Relaxed structures: In0.5Ga0.5As/In0.25Ga0.75As0.6875Sb0.3125 on InP(001)

Each layer is strained to the substrate's lattice, and an alloy is one quasirandom cell.

A superlattice of the two layers (As42Ga31In17Sb6), relaxed in r2SCAN:
96
Lattice="8.3226 0 0 0 8.3226 0 0 0 35.3065" pbc="T T T"
Ga 4.183 4.18 0.608
Ga 8.288 4.195 0.555
Ga 4.21 8.313 0.623
In 8.268 8.305 0.643
As 2.065 4.17 1.901
As 2.191 0.005 2.018
As 6.245 4.245 2.004
As 6.123 8.238 2.16
In 2.111 6.209 3.549
Ga 6.198 6.194 3.538
In 2.118 2.126 3.55
In 6.208 2.128 3.583
As 8.207 6.237 4.955
As 0.01 2.076 5.09
As 4.266 6.131 5.076
As 4.155 2.194 5.203
Ga 4.199 4.202 6.615
In 8.286 4.2 6.605
In 4.195 8.286 6.607
In 8.275 8.275 6.607
As 2.184 4.267 8.027
As 6.136 4.163 8.143
As 2.074 8.21 8.139
As 6.235 0.003 8.255
In 2.111 2.112 9.549
Ga 2.117 6.201 9.54
Ga 6.2 2.116 9.577
Ga 6.205 6.211 9.56
As 0.003 6.13 10.864
As 8.218 2.192 10.977
As 4.156 6.239 10.978
As 4.256 2.072 11.088
Ga 4.185 4.192 12.394
Ga 8.281 4.202 12.395
Ga 4.186 8.279 12.423
In 8.301 8.284 12.377
As 2.082 4.164 13.71
As 6.221 4.27 13.818
As 2.168 8.318 13.83
As 6.158 8.2 13.894
In 6.213 2.09 15.305
Ga 6.201 6.217 15.349
In 2.111 2.123 15.36
In 2.108 6.196 15.367
As 8.202 6.154 16.792
As 8.293 2.162 16.873
As 4.271 6.234 16.891
As 4.194 2.073 16.964
Ga 4.275 4.169 18.271
Ga 8.2 4.177 18.272
Ga 4.202 8.306 18.321
In 8.288 8.299 18.328
Sb 2.088 4.179 19.711
As 2.188 8.307 19.746
As 6.223 4.162 19.783
As 6.136 8.315 19.846
Ga 2.13 1.988 21.176
Ga 6.191 2.084 21.196
Ga 6.194 6.233 21.209
Ga 2.122 6.337 21.196
As 0.016 2.037 22.467
As 0.022 6.278 22.492
As 4.125 6.257 22.644
As 4.139 2.059 22.652
In 0.131 4.145 24.011
Ga 4.066 4.166 23.994
In 0.024 0.008 24.119
Ga 4.144 8.308 24.083
Sb 6.146 4.224 25.533
As 6.131 8.264 25.524
As 2.203 0.019 25.636
As 2.222 4.136 25.616
Ga 2.15 6.231 26.981
Ga 6.181 6.354 27.025
In 6.108 1.978 27.137
Ga 2.238 2.086 27.081
Sb 0.002 6.214 28.504
Sb 0.103 2.126 28.604
Sb 4.159 6.285 28.667
As 4.073 2.032 28.76
Ga 4.226 4.085 30.111
Ga 8.228 4.19 30.165
Ga 4.112 0.068 30.278
In 0.042 8.305 30.318
As 6.204 4.148 31.595
Sb 2.093 4.169 31.636
As 6.137 0.024 31.716
As 2.181 0.021 31.826
Ga 6.185 6.222 33.031
Ga 6.21 2.114 33.069
Ga 2.103 2.057 33.207
Ga 2.131 6.293 33.167
As 8.288 6.183 34.395
As 8.275 2.156 34.463
As 4.194 6.243 34.534
As 4.204 2.092 34.558
